Relaxed structures from a DFT study of these cases:
- dimethylbis(methylcyclopentadienyl)hafnium adsorbed on a full inhibitor layer of acetic acid (bound by AcOH + NH2* → C2H3O2* + NH3; 4.3 per nm²) on amorphous Si3N4 with 4.3 NH2 and 4.3 NH per nm²
- the reaction [C2H3O2]* + Hf(MeCp)2Me2 → Me* + [C2H3O2]Hf(MeCp)2Me (Hf(MeCp)2Me2 = dimethylbis(methylcyclopentadienyl)hafnium) at a full inhibitor layer of acetic acid (bound by AcOH + NH2* → C2H3O2* + NH3; 4.3 per nm²) on amorphous Si3N4 with 4.3 NH2 and 4.3 NH per nm²
- the reaction N-H* + Hf(MeCp)2Me2 → N-Hf(MeCp)2Me* + CH4 (Hf(MeCp)2Me2 = dimethylbis(methylcyclopentadienyl)hafnium) at a full inhibitor layer of acetic acid (bound by AcOH + NH2* → C2H3O2* + NH3; 4.3 per nm²) on amorphous Si3N4 with 4.3 NH2 and 4.3 NH per nm²
- dimethylbis(methylcyclopentadienyl)hafnium adsorbed on a full inhibitor layer of acetic acid (bound by AcOH + NH2* → C2H3O2* + NH3; 4.3 per nm²), less one molecule per cell, on amorphous Si3N4 with 4.3 NH2 and 4.3 NH per nm²
- the reaction [C2H3O2]* + Hf(MeCp)2Me2 → Me* + [C2H3O2]Hf(MeCp)2Me (Hf(MeCp)2Me2 = dimethylbis(methylcyclopentadienyl)hafnium) at a full inhibitor layer of acetic acid (bound by AcOH + NH2* → C2H3O2* + NH3; 4.3 per nm²), less one molecule per cell, on amorphous Si3N4 with 4.3 NH2 and 4.3 NH per nm²
- the reaction N-H* + Hf(MeCp)2Me2 → N-Hf(MeCp)2Me* + CH4 (Hf(MeCp)2Me2 = dimethylbis(methylcyclopentadienyl)hafnium) at a full inhibitor layer of acetic acid (bound by AcOH + NH2* → C2H3O2* + NH3; 4.3 per nm²), less one molecule per cell, on amorphous Si3N4 with 4.3 NH2 and 4.3 NH per nm²

They can include metastable forms and reference structures, such as a clean host or a free molecule. Learned potentials proposed many of the starting structures, and made any amorphous part.

A slab (C23H49HfN41O10Si31), relaxed in r2SCAN+rVV10 with the first 39 atoms held:
155
Lattice="10.7284 0 0 0.5929 10.8538 0 0 0 30" pbc="T T F"
H 2.188 4.547 6
H 5.754 2.33 6.18
H 10.494 4.261 6.169
H 3.997 7.335 6.398
H 6.981 8.052 6.417
H 3.483 2.948 6.589
H 6.258 10.457 6.727
H 5.228 4.859 6.786
Si 1.007 4.577 6.898
H 1.956 8.568 7.009
H 10.335 1.802 7.178
N 3.734 6.919 7.282
Si 5.192 1.868 7.478
N 3.711 2.662 7.536
N 8.811 6.255 7.483
H 2.967 10.382 7.474
N 5.474 0.144 7.553
H 8.732 0.884 7.606
H 11.187 8.916 7.608
N 0.959 6.191 7.706
Si 7.428 7.49 7.714
N 8.138 0.096 7.828
Si 4.791 5.75 7.882
Si 2.231 7.385 7.867
N 10.335 8.554 8.019
N 1.193 3.546 8.275
Si 10.277 6.88 8.401
N 3.258 10.443 8.433
Si 10.619 2.415 8.501
N 6.178 6.616 8.522
Si 6.697 0.455 8.707
N 6.376 2.136 8.839
Si 2.889 3.427 8.774
Si 9.291 9.658 8.783
Si 8.696 4.95 8.914
N 7.897 8.588 8.904
N 9.094 3.269 8.985
N 3.942 4.813 9.137
N 2.371 7.853 9.543
Si 2.25 0.791 9.615
N 0.528 1.14 9.595
Si 3.469 9.265 9.643
Si 7.482 3.041 9.837
N 9.804 5.968 9.798
N 3.113 2.237 9.948
N 7.273 4.751 9.889
N 4.964 8.642 10.029
Si 6.621 8.923 10.023
Si 6.411 6.207 10.211
N 7.12 10.523 10.347
N 9.666 10.461 10.324
Si 3.936 5.092 10.827
N 3.373 10.558 10.824
Si 10.527 0.226 10.935
Si 1.951 7.08 11.112
N 7.042 7.6 11.071
N 2.285 5.342 11.212
N 5.005 6.3 11.241
N 7.756 2.494 11.473
Si 10.024 5.754 11.468
Si 8.443 10.248 11.511
Si 3.693 2.442 11.553
N 4.692 3.78 11.587
Si 4.682 7.949 11.657
N 0.932 9.664 11.728
N 10.495 4.099 11.804
N 11.112 7.04 11.816
N 4.739 1.239 12.146
Si 9.41 2.75 12.241
Si 1.443 4.212 12.234
N 3.011 8.001 12.167
N 10.454 1.352 12.307
Si 4.336 10.711 12.279
N 2.201 2.68 12.409
N 8.974 8.795 12.423
Si 6.431 1.67 12.497
H 4.912 4.073 12.539
N 8.713 5.999 12.536
Si 7.91 7.469 12.499
Si 10.656 8.531 12.574
N 5.2 9.284 12.643
N 7.326 0.275 12.839
Si 2.115 9.349 12.951
Si 1.291 1.44 13.177
H 8.378 5.266 13.151
N 2.305 0.007 13.34
H 5.862 9.311 13.402
H 7.769 0.199 13.746
O 9.006 3.227 13.787
O 1.46 4.89 13.79
O 3.699 5.184 13.801
O 6.914 7.581 13.838
O 6.252 2.546 13.923
N 0.896 8.74 14.072
C 2.616 5.305 14.326
O 0.873 2.034 14.692
O 6.788 5.495 14.658
C 6.51 6.665 14.742
H 9.412 6.702 14.876
H 8.468 9.239 14.927
O 5.5 0.712 15.007
C 5.774 1.889 15.02
C 8.879 2.664 14.989
O 8.699 1.479 15.164
O 3.022 2.479 15.168
H 4.996 7.998 15.447
C 1.866 2.486 15.509
C 2.44 5.973 15.632
H 2.872 6.968 15.551
H 2.737 10.694 15.633
C 9.326 7.343 15.744
C 5.729 7.295 15.848
C 8.855 8.687 15.768
H 9.79 4.355 15.858
H 1.394 6.041 15.913
H 5.585 3.801 15.968
H 8.05 4.307 16.011
C 8.951 3.693 16.065
H 10.298 0.48 16.19
C 5.691 2.752 16.236
Hf 0.521 8.767 16.168
H 2.995 5.443 16.406
H 5.248 6.532 16.453
H 6.423 7.873 16.464
C 2.274 10.722 16.612
H 0.937 4.006 16.651
H 4.86 2.407 16.843
H 6.616 2.617 16.802
C 1.389 3.029 16.815
C 0.272 0.031 16.895
H 9.046 3.231 17.045
H 8.172 0.456 17.144
C 9.707 7.007 17.06
C 8.894 9.155 17.108
H 0.644 2.378 17.267
H 7.244 10.473 17.336
H 10.132 6.07 17.386
H 2.241 3.138 17.481
H 2.868 7.884 17.584
C 8.303 10.435 17.602
C 1.792 7.8 17.754
C 2.954 10.751 17.822
C 9.452 8.122 17.89
H 4.022 10.619 17.941
H 1.574 6.78 18.077
C 0.171 0.189 18.324
H 1.559 8.456 18.603
H 8.389 10.509 18.686
C 1.438 0.106 18.881
H 9.981 0.332 18.875
H 9.664 8.183 18.948
C 1.775 0.132 20.335
H 2.649 0.758 20.531
H 2.604 9.985 20.71
H 0.945 0.518 20.928

A slab (C10H33N41O10Si31), relaxed in r2SCAN+rVV10 with the first 39 atoms held:
125
Lattice="10.7284 0 0 0.5929 10.8538 0 0 0 25" pbc="T T F"
H 2.188 4.547 6
H 5.754 2.33 6.18
H 10.494 4.261 6.169
H 3.997 7.335 6.398
H 6.981 8.052 6.418
H 3.483 2.948 6.589
H 6.258 10.457 6.727
H 5.228 4.859 6.786
Si 1.007 4.577 6.898
H 1.956 8.568 7.009
H 10.335 1.802 7.179
N 3.734 6.919 7.282
Si 5.192 1.868 7.478
N 3.711 2.662 7.536
N 8.811 6.255 7.483
H 2.967 10.382 7.474
N 5.474 0.144 7.553
H 8.732 0.884 7.606
H 11.187 8.916 7.608
N 0.959 6.191 7.706
Si 7.428 7.49 7.714
N 8.138 0.096 7.828
Si 4.791 5.75 7.882
Si 2.231 7.385 7.867
N 10.335 8.554 8.019
N 1.193 3.546 8.275
Si 10.277 6.88 8.401
N 3.258 10.443 8.433
Si 10.619 2.415 8.501
N 6.178 6.616 8.522
Si 6.697 0.455 8.707
N 6.376 2.136 8.839
Si 2.889 3.427 8.774
Si 9.291 9.658 8.783
Si 8.696 4.95 8.914
N 7.897 8.588 8.904
N 9.094 3.269 8.985
N 3.942 4.813 9.137
N 2.371 7.853 9.543
Si 2.266 0.797 9.614
N 0.543 1.141 9.559
Si 3.48 9.261 9.639
Si 7.49 3.037 9.838
N 9.805 5.953 9.788
N 7.27 4.745 9.884
N 3.08 2.268 9.998
N 4.976 8.636 10.005
Si 6.626 8.931 10.018
Si 6.408 6.201 10.215
N 7.105 10.536 10.337
N 9.646 10.528 10.31
Si 3.924 5.089 10.829
N 3.414 10.565 10.81
Si 10.529 0.264 10.89
Si 1.976 7.078 11.108
N 6.992 7.614 11.099
N 4.999 6.288 11.23
N 2.294 5.34 11.278
N 7.773 2.478 11.472
Si 10.029 5.76 11.456
Si 8.428 10.329 11.506
Si 3.666 2.458 11.615
N 4.659 3.799 11.635
Si 4.742 7.946 11.643
N 0.961 9.685 11.614
N 0.386 7.06 11.744
N 10.498 4.119 11.879
N 3.053 8.014 12.134
N 4.745 1.264 12.191
N 10.488 1.369 12.255
Si 9.421 2.755 12.275
N 8.958 8.85 12.344
Si 4.363 10.715 12.269
Si 1.444 4.247 12.351
Si 10.639 8.572 12.427
Si 6.447 1.727 12.522
N 8.696 6.015 12.479
Si 7.929 7.5 12.494
N 2.222 2.713 12.57
H 4.904 4.119 12.57
N 5.223 9.286 12.654
Si 2.139 9.363 12.844
N 7.356 0.349 12.886
Si 1.272 1.399 13.195
H 6.02 9.406 13.261
N 2.918 10.851 13.304
H 8.715 5.501 13.369
O 6.267 2.783 13.824
H 7.897 10.68 13.757
O 9.012 2.821 13.88
O 1.324 4.982 13.869
O 6.991 7.395 13.872
N 0.863 8.796 13.874
O 3.529 5.227 14.191
C 2.386 5.386 14.571
H 0.954 8.096 14.594
O 0.817 1.8 14.731
C 5.693 2.331 14.968
C 8.91 3.557 14.978
O 8.802 4.766 14.976
C 6.951 8.092 15.022
O 5.383 1.172 15.119
O 7.379 9.217 15.124
H 4.55 3.931 15.708
H 5.403 6.82 15.736
H 3.059 0.393 15.909
C 1.584 1.897 15.853
H 6.274 4.155 15.926
C 2.034 6.046 15.869
H 8.75 1.692 16.045
C 5.477 3.415 15.971
H 0.962 6.21 15.964
H 2.589 6.982 15.955
C 6.304 7.307 16.116
C 8.939 2.746 16.236
H 2.017 10.636 16.166
C 2.102 0.603 16.395
O 1.768 2.971 16.366
H 6.993 6.513 16.416
H 9.936 2.86 16.667
H 2.355 5.387 16.676
H 5.378 2.983 16.963
H 8.226 3.153 16.951
H 6.086 7.95 16.963
H 2.27 0.705 17.465

A slab (C24H53HfN41O10Si31), relaxed in r2SCAN+rVV10 with the first 39 atoms held:
160
Lattice="10.7284 0 0 0.5929 10.8538 0 0 0 30" pbc="T T F"
H 2.188 4.547 6
H 5.754 2.33 6.18
H 10.494 4.261 6.169
H 3.997 7.335 6.398
H 6.981 8.052 6.417
H 3.483 2.948 6.589
H 6.258 10.457 6.727
H 5.228 4.859 6.786
Si 1.007 4.577 6.898
H 1.956 8.568 7.009
H 10.335 1.802 7.178
N 3.734 6.919 7.282
Si 5.192 1.868 7.478
N 3.711 2.662 7.536
N 8.811 6.255 7.483
H 2.967 10.382 7.474
N 5.474 0.144 7.553
H 8.732 0.884 7.606
H 11.187 8.916 7.608
N 0.959 6.191 7.706
Si 7.428 7.49 7.714
N 8.138 0.096 7.828
Si 4.791 5.75 7.882
Si 2.231 7.385 7.867
N 10.335 8.554 8.019
N 1.193 3.546 8.275
Si 10.277 6.88 8.401
N 3.258 10.443 8.433
Si 10.619 2.415 8.501
N 6.178 6.616 8.522
Si 6.697 0.455 8.707
N 6.376 2.136 8.839
Si 2.889 3.427 8.774
Si 9.291 9.658 8.783
Si 8.696 4.95 8.914
N 7.897 8.588 8.904
N 9.094 3.269 8.985
N 3.942 4.813 9.137
N 2.371 7.853 9.543
Si 2.26 0.797 9.612
N 0.539 1.141 9.559
Si 3.476 9.262 9.637
Si 7.489 3.037 9.838
N 9.814 5.946 9.789
N 7.269 4.742 9.882
N 3.079 2.265 9.99
N 4.973 8.645 10.027
Si 6.63 8.923 10.027
Si 6.413 6.199 10.212
N 7.104 10.532 10.336
N 9.641 10.528 10.316
Si 3.924 5.095 10.827
N 3.41 10.565 10.806
Si 10.527 0.264 10.898
Si 1.961 7.08 11.111
N 7.032 7.591 11.066
N 5.001 6.294 11.23
N 2.288 5.342 11.27
N 7.767 2.486 11.484
Si 10.025 5.762 11.462
Si 8.422 10.324 11.511
Si 3.669 2.46 11.602
N 4.666 3.8 11.622
Si 4.703 7.943 11.643
N 0.96 9.676 11.6
N 11.106 7.061 11.761
N 10.496 4.124 11.91
N 3.033 8.003 12.15
N 4.747 1.263 12.164
Si 4.374 10.71 12.248
N 10.491 1.368 12.261
Si 9.423 2.745 12.285
Si 1.452 4.243 12.341
Si 10.63 8.579 12.443
N 8.945 8.852 12.366
Si 6.443 1.712 12.509
N 8.691 6.017 12.478
Si 7.916 7.499 12.485
N 2.233 2.714 12.56
H 4.912 4.119 12.556
N 5.281 9.289 12.602
Si 2.131 9.376 12.845
N 7.373 0.358 12.895
Si 1.288 1.409 13.245
N 2.949 10.836 13.309
H 8.692 5.499 13.362
H 5.626 9.249 13.552
H 7.796 10.642 13.719
O 6.952 7.355 13.842
O 6.205 2.717 13.86
O 9.003 2.794 13.905
O 1.409 4.911 13.905
N 0.846 8.851 13.873
O 3.63 5.218 14.093
C 2.526 5.172 14.595
H 0.92 8.299 14.716
C 5.586 2.178 14.936
C 8.669 3.54 14.949
O 8.587 4.75 14.936
O 5.368 0.993 15.044
C 0.893 1.783 15.015
C 6.887 7.93 15.05
H 0.508 2.791 15.162
O 7.223 9.074 15.259
H 0.167 1.061 15.389
H 1.82 1.677 15.587
H 5.37 6.579 15.659
H 5.67 4.144 15.821
H 3.541 10.299 15.809
H 4.105 3.33 15.869
H 4.117 8.655 15.91
H 7.98 1.779 15.973
C 5.182 3.184 15.967
C 2.264 5.394 16.049
H 9.702 8.132 15.984
C 6.304 6.988 16.054
C 8.456 2.733 16.19
H 6.999 6.151 16.164
H 1.755 6.35 16.181
H 9.762 10.419 16.179
H 1.61 4.613 16.441
H 10.366 6.591 16.511
C 3.798 9.504 16.516
H 9.43 2.501 16.625
H 3.205 5.42 16.596
O 1.655 8.454 16.74
H 7.886 3.307 16.916
C 9.836 7.483 16.854
H 5.376 2.774 16.957
H 6.144 7.487 17.006
H 8.838 7.159 17.162
H 4.607 9.849 17.154
C 2.582 9.136 17.291
C 9.804 10.495 17.256
H 0.396 0.712 17.633
H 10.242 4.886 17.776
H 7.962 9.422 17.862
C 10.235 0.235 18.018
C 8.858 9.945 18.155
Hf 10.966 8.623 18.449
O 2.389 9.505 18.483
H 8.786 5.347 18.65
C 9.847 5.121 18.764
H 1.959 5.92 18.781
C 9.945 0.059 19.398
H 9.933 4.223 19.383
C 10.578 6.252 19.407
C 1.25 6.477 19.376
C 9.306 10.215 19.468
C 10.024 7.212 20.286
C 1.56 7.512 20.292
H 8.804 9.933 20.382
H 1.073 0.274 20.461
C 10.759 0.594 20.531
H 10.753 1.687 20.527
H 8.976 7.302 20.528
H 2.541 7.921 20.473
C 11.084 7.98 20.846
H 10.362 0.269 21.494
H 10.983 8.771 21.572

A slab (C9H33N41O8Si31), relaxed in r2SCAN+rVV10 with the first 39 atoms held:
122
Lattice="10.7284 0 0 0.5929 10.8538 0 0 0 30" pbc="T T F"
H 2.188 4.547 6
H 5.754 2.33 6.18
H 10.494 4.261 6.169
H 3.997 7.335 6.398
H 6.981 8.052 6.417
H 3.483 2.948 6.589
H 6.258 10.457 6.727
H 5.228 4.859 6.786
Si 1.007 4.577 6.898
H 1.956 8.568 7.009
H 10.335 1.802 7.178
N 3.734 6.919 7.282
Si 5.192 1.868 7.478
N 3.711 2.662 7.536
N 8.811 6.255 7.483
H 2.967 10.382 7.474
N 5.474 0.144 7.553
H 8.732 0.884 7.606
H 11.187 8.916 7.608
N 0.959 6.191 7.706
Si 7.428 7.49 7.714
N 8.138 0.096 7.828
Si 4.791 5.75 7.882
Si 2.231 7.385 7.867
N 10.335 8.554 8.019
N 1.193 3.546 8.275
Si 10.277 6.88 8.401
N 3.258 10.443 8.433
Si 10.619 2.415 8.501
N 6.178 6.616 8.522
Si 6.697 0.455 8.707
N 6.376 2.136 8.839
Si 2.889 3.427 8.774
Si 9.291 9.658 8.783
Si 8.696 4.95 8.914
N 7.897 8.588 8.904
N 9.094 3.269 8.985
N 3.942 4.813 9.137
N 2.371 7.853 9.543
Si 2.264 0.8 9.613
N 0.543 1.142 9.557
Si 3.479 9.264 9.637
Si 7.492 3.035 9.836
N 9.805 5.951 9.79
N 7.27 4.741 9.884
N 3.079 2.27 9.998
N 4.977 8.647 10.03
Si 6.635 8.921 10.032
Si 6.414 6.197 10.213
N 7.107 10.532 10.337
N 9.647 10.533 10.311
Si 3.922 5.093 10.827
N 3.416 10.567 10.805
Si 10.532 0.267 10.897
Si 1.96 7.073 11.106
N 7.033 7.586 11.074
N 5 6.292 11.23
N 2.287 5.336 11.274
N 7.773 2.476 11.473
Si 10.016 5.759 11.46
Si 8.429 10.332 11.508
Si 3.665 2.46 11.616
N 4.656 3.804 11.632
Si 4.7 7.941 11.638
N 0.962 9.68 11.607
N 11.105 7.056 11.75
N 10.485 4.112 11.873
N 3.031 7.996 12.144
N 4.747 1.264 12.18
N 10.5 1.365 12.261
Si 9.425 2.736 12.272
Si 1.435 4.233 12.328
N 8.956 8.854 12.342
Si 4.376 10.708 12.252
Si 10.634 8.575 12.425
Si 6.45 1.714 12.511
N 8.697 6.024 12.5
Si 7.921 7.511 12.494
N 2.229 2.717 12.575
H 4.938 4.118 12.557
N 5.281 9.281 12.606
Si 2.137 9.367 12.842
N 7.378 0.36 12.894
Si 1.289 1.4 13.262
N 2.95 10.824 13.309
H 8.702 5.499 13.38
H 5.503 9.191 13.589
H 7.843 10.645 13.728
O 6.244 2.776 13.813
O 9.024 2.791 13.892
O 1.286 4.946 13.867
O 6.996 7.425 13.888
N 0.855 8.813 13.871
O 3.455 5.418 14.21
C 2.303 5.415 14.589
H 0.941 8.144 14.621
C 5.637 2.318 14.936
C 0.923 1.765 15.038
C 8.727 3.498 14.971
O 8.659 4.711 15.001
O 5.4 1.148 15.117
C 7.085 8.069 15.067
H 0.546 2.775 15.197
O 7.573 9.167 15.19
H 0.213 1.04 15.438
H 4.366 3.88 15.537
H 1.869 1.655 15.576
H 8.096 1.672 15.922
C 5.292 3.419 15.885
H 6.046 4.205 15.868
C 1.868 5.892 15.945
H 0.824 6.2 15.946
H 5.519 6.863 15.857
C 8.526 2.638 16.184
C 6.485 7.26 16.173
H 2.522 6.69 16.29
H 7.139 6.402 16.352
H 9.505 2.45 16.628
H 1.963 5.053 16.64
H 5.152 3.015 16.884
H 7.916 3.16 16.916
H 6.394 7.86 17.074

A molecule (C15H20HfO2), relaxed in r2SCAN+rVV10:
38
C15H20HfO2
C 0.982 3.817 -1.579
C 0.631 2.447 -1.094
O 0.254 1.553 -1.911
O 0.685 2.147 0.132
H 1.634 3.745 -2.449
H 1.451 4.4 -0.792
H 0.068 4.318 -1.905
Hf -0.026 -0.005 -0.331
C -1.697 -0.811 1.349
C -1.479 0.562 1.627
C -0.884 1.153 2.863
C -2.013 1.29 0.53
C -2.524 0.381 -0.413
C -2.319 -0.927 0.086
H -1.428 -1.63 1.998
H -0.249 2.007 2.622
H -0.283 0.423 3.407
H -1.667 1.502 3.542
H -1.982 2.364 0.429
H -2.947 0.634 -1.373
H -2.584 -1.845 -0.414
C 1.351 -1.248 1.388
C 1.184 -2.142 0.297
C 0.503 -3.471 0.325
C 1.881 -1.584 -0.802
C 2.44 -0.35 -0.406
C 2.116 -0.148 0.961
H 0.952 -1.392 2.381
H 0.086 -3.723 -0.65
H -0.304 -3.498 1.058
H 1.212 -4.26 0.593
H 1.943 -2.024 -1.784
H 3.003 0.324 -1.033
H 2.367 0.719 1.55
C -0.526 -1.061 -2.28
H 0.293 -0.918 -2.991
H -0.708 -2.138 -2.2
H -1.416 -0.615 -2.733

A slab (C22H52HfN42O8Si31), relaxed in r2SCAN+rVV10 with the first 39 atoms held:
156
Lattice="10.7284 0 0 0.5929 10.8538 0 0 0 30" pbc="T T F"
H 2.188 4.547 6
H 5.754 2.33 6.18
H 10.494 4.261 6.169
H 3.997 7.335 6.398
H 6.981 8.052 6.417
H 3.483 2.948 6.589
H 6.258 10.457 6.727
H 5.228 4.859 6.786
Si 1.007 4.577 6.898
H 1.956 8.568 7.009
H 10.335 1.802 7.178
N 3.734 6.919 7.282
Si 5.192 1.868 7.478
N 3.711 2.662 7.536
N 8.811 6.255 7.483
H 2.967 10.382 7.474
N 5.474 0.144 7.553
H 8.732 0.884 7.606
H 11.187 8.916 7.608
N 0.959 6.191 7.706
Si 7.428 7.49 7.714
N 8.138 0.096 7.828
Si 4.791 5.75 7.882
Si 2.231 7.385 7.867
N 10.335 8.554 8.019
N 1.193 3.546 8.275
Si 10.277 6.88 8.401
N 3.258 10.443 8.433
Si 10.619 2.415 8.501
N 6.178 6.616 8.522
Si 6.697 0.455 8.707
N 6.376 2.136 8.839
Si 2.889 3.427 8.774
Si 9.291 9.658 8.783
Si 8.696 4.95 8.914
N 7.897 8.588 8.904
N 9.094 3.269 8.985
N 3.942 4.813 9.137
N 2.371 7.853 9.543
Si 2.256 0.795 9.615
N 0.535 1.135 9.559
Si 3.483 9.261 9.636
Si 7.496 3.031 9.833
N 9.8 5.959 9.786
N 7.272 4.74 9.885
N 3.074 2.265 9.997
N 4.979 8.642 10.027
Si 6.639 8.919 10.037
Si 6.424 6.199 10.213
N 7.106 10.531 10.348
N 9.642 10.504 10.32
Si 3.934 5.093 10.827
N 3.407 10.561 10.812
Si 10.517 0.264 10.896
Si 1.962 7.071 11.104
N 7.047 7.587 11.081
N 5.012 6.291 11.236
N 2.305 5.343 11.28
N 7.77 2.454 11.448
Si 10.029 5.747 11.45
Si 8.425 10.32 11.524
Si 3.664 2.455 11.612
N 4.657 3.795 11.629
Si 4.704 7.941 11.638
N 0.951 9.685 11.629
N 11.104 7.055 11.74
N 10.525 4.11 11.81
N 3.033 7.993 12.146
N 4.74 1.262 12.19
N 10.477 1.362 12.26
Si 9.414 2.778 12.31
Si 1.442 4.232 12.315
Si 4.368 10.71 12.26
Si 10.634 8.56 12.438
N 8.95 8.846 12.395
Si 6.446 1.73 12.48
N 8.716 6.002 12.51
Si 7.929 7.48 12.511
N 2.221 2.7 12.57
H 4.923 4.102 12.561
N 5.264 9.286 12.606
Si 2.135 9.358 12.845
N 7.382 0.379 12.896
Si 1.263 1.389 13.191
H 8.611 5.32 13.262
N 2.926 10.838 13.32
H 5.593 9.164 13.553
O 6.29 2.809 13.76
O 6.904 7.514 13.842
H 7.886 10.738 13.773
N 9.017 3.289 13.894
O 1.317 4.919 13.871
N 0.872 8.77 13.879
O 3.52 5.137 14.228
H 9.823 3.584 14.435
H 8.474 2.668 14.478
C 2.372 5.27 14.613
H 1 8.038 14.564
O 0.707 1.786 14.701
C 5.89 2.368 14.976
C 7.094 7.001 15.081
O 5.571 1.219 15.171
H 3.269 2.658 15.176
H 5.037 6.558 15.374
O 8.148 6.553 15.454
H 10.04 10.818 15.483
H 5.154 4.217 15.675
H 2.992 1.039 15.762
C 1.288 2.338 15.796
C 2.748 2.084 15.947
C 5.84 7.092 15.891
C 5.889 3.47 15.984
H 6.866 3.96 15.994
C 2.005 5.821 15.955
H 5.537 8.14 15.971
H 0.931 5.898 16.096
H 2.478 6.796 16.084
H 10.361 8.31 16.075
H 7.976 9.201 16.081
H 1.706 10.203 16.088
C 8.685 0.154 16.228
O 0.617 2.994 16.55
C 8.185 10.155 16.545
H 2.91 9.05 16.645
H 2.411 5.163 16.726
H 3.087 2.399 16.931
H 5.998 6.679 16.884
H 5.651 3.078 16.968
C 2.097 9.707 16.978
C 8.601 1.287 17.069
H 9.31 2.1 17.101
C 10.642 8.288 17.115
H 5.308 10.611 17.454
H 2.54 10.457 17.635
C 7.42 10.76 17.569
C 1.034 8.936 17.692
C 7.474 1.117 17.906
H 8.99 7.101 18.004
C 9.901 7.665 18.145
C 6.118 10.275 18.11
H 6.078 9.186 18.165
Hf 9.706 10.128 18.514
H 0.487 1.246 18.707
H 7.166 1.788 18.695
C 0.979 8.692 19.089
H 5.928 10.666 19.109
C 10.464 0.833 19.389
C 10.568 7.908 19.367
H 9.854 1.685 19.712
H 1.687 9.066 19.813
H 0.264 0.456 20.27
H 10.249 7.571 20.34
H 7.752 8.978 20.278
C 8.448 9.822 20.343
H 7.858 10.711 20.587
H 9.102 9.621 21.198

A slab (C22H52HfN42O8Si31), relaxed in r2SCAN+rVV10 with the first 39 atoms held:
156
Lattice="10.7284 0 0 0.5929 10.8538 0 0 0 30" pbc="T T F"
H 2.188 4.547 6
H 5.754 2.33 6.18
H 10.494 4.261 6.169
H 3.997 7.335 6.398
H 6.981 8.052 6.417
H 3.483 2.948 6.589
H 6.258 10.457 6.727
H 5.228 4.859 6.786
Si 1.007 4.577 6.898
H 1.956 8.568 7.009
H 10.335 1.802 7.178
N 3.734 6.919 7.282
Si 5.192 1.868 7.478
N 3.711 2.662 7.536
N 8.811 6.255 7.483
H 2.967 10.382 7.474
N 5.474 0.144 7.553
H 8.732 0.884 7.606
H 11.187 8.916 7.608
N 0.959 6.191 7.706
Si 7.428 7.49 7.714
N 8.138 0.096 7.828
Si 4.791 5.75 7.882
Si 2.231 7.385 7.867
N 10.335 8.554 8.019
N 1.193 3.546 8.275
Si 10.277 6.88 8.401
N 3.258 10.443 8.433
Si 10.619 2.415 8.501
N 6.178 6.616 8.522
Si 6.697 0.455 8.707
N 6.376 2.136 8.839
Si 2.889 3.427 8.774
Si 9.291 9.658 8.783
Si 8.696 4.95 8.914
N 7.897 8.588 8.904
N 9.094 3.269 8.985
N 3.942 4.813 9.137
N 2.371 7.853 9.543
Si 2.262 0.796 9.618
N 0.542 1.143 9.562
Si 3.48 9.261 9.635
Si 7.49 3.033 9.84
N 9.799 5.96 9.785
N 7.275 4.744 9.895
N 3.077 2.27 10
N 4.979 8.642 10.013
Si 6.634 8.922 10.031
Si 6.417 6.199 10.214
N 7.109 10.531 10.34
N 9.648 10.521 10.307
Si 3.936 5.082 10.831
N 3.409 10.558 10.814
Si 10.519 0.277 10.895
Si 1.979 7.065 11.099
N 7.02 7.595 11.101
N 5.001 6.293 11.221
N 2.311 5.336 11.286
Si 10.046 5.749 11.448
N 7.748 2.461 11.466
Si 8.435 10.312 11.501
Si 3.666 2.459 11.617
N 4.666 3.797 11.649
Si 4.716 7.943 11.628
N 0.959 9.697 11.616
N 0.394 7.058 11.721
N 10.528 4.103 11.793
N 3.042 7.999 12.136
N 4.739 1.253 12.16
N 10.466 1.369 12.267
Si 9.403 2.788 12.31
Si 1.438 4.23 12.323
N 8.972 8.842 12.346
Si 4.363 10.709 12.267
Si 10.65 8.561 12.407
Si 6.436 1.696 12.482
N 8.767 6.035 12.537
Si 7.949 7.492 12.505
N 2.221 2.698 12.575
H 4.933 4.122 12.578
N 5.246 9.281 12.619
Si 2.138 9.36 12.835
N 7.366 0.339 12.873
Si 1.259 1.393 13.192
H 8.512 5.267 13.162
N 2.917 10.843 13.321
H 5.794 9.243 13.465
H 7.927 10.72 13.765
O 6.255 2.647 13.862
N 8.969 3.334 13.865
O 1.276 4.928 13.866
N 0.87 8.765 13.862
O 7.107 7.676 13.96
O 6.375 5.556 14.114
O 3.477 5.031 14.27
H 8.186 2.934 14.356
H 9.741 3.498 14.501
H 0.99 8.011 14.525
C 2.333 5.216 14.635
C 6.42 6.67 14.565
O 0.694 1.816 14.688
O 5.264 0.997 15.019
C 5.646 2.146 14.958
H 9.315 0.007 15.314
H 3.145 1.284 15.711
H 4.824 3.946 15.671
H 5.21 8.046 15.666
C 5.766 7.121 15.833
H 7.744 9.337 15.803
C 1.193 2.147 15.9
H 9.707 7.966 15.887
C 5.493 3.163 16.038
C 1.983 5.789 15.972
H 2.406 6.793 16.047
C 8.581 0.174 16.092
H 0.912 5.825 16.146
H 6.454 3.638 16.236
H 5.104 6.341 16.198
H 1.198 9.388 16.295
C 2.302 1.287 16.404
C 8.044 10.208 16.367
H 1.956 0.252 16.455
O 0.695 3.059 16.511
H 6.537 7.34 16.577
H 2.448 5.179 16.747
C 10.236 8.047 16.825
H 5.106 2.692 16.937
C 8.578 1.233 17.027
C 0.683 8.81 17.048
H 9.324 2.01 17.109
H 5.219 10.651 17.285
H 2.612 1.626 17.389
C 7.329 10.771 17.453
C 7.455 1.059 17.871
C 9.871 7.451 18.048
C 6.005 10.32 17.97
H 5.941 9.234 18.05
H 9.006 6.829 18.226
Hf 9.595 9.947 18.29
C 1.078 8.643 18.402
H 7.195 1.685 18.714
H 3.176 8.462 18.738
H 2.609 10.131 18.696
H 0.356 1.009 18.835
C 10.834 7.825 19.017
C 2.349 9.122 19.018
H 5.8 10.735 18.957
C 10.297 0.524 19.422
H 9.673 1.332 19.821
H 7.557 8.566 19.794
C 8.277 9.363 20.007
H 10.827 7.535 20.057
H 2.287 9.126 20.106
H 0.053 0.031 20.271
H 7.706 10.218 20.381
H 8.904 9.001 20.83
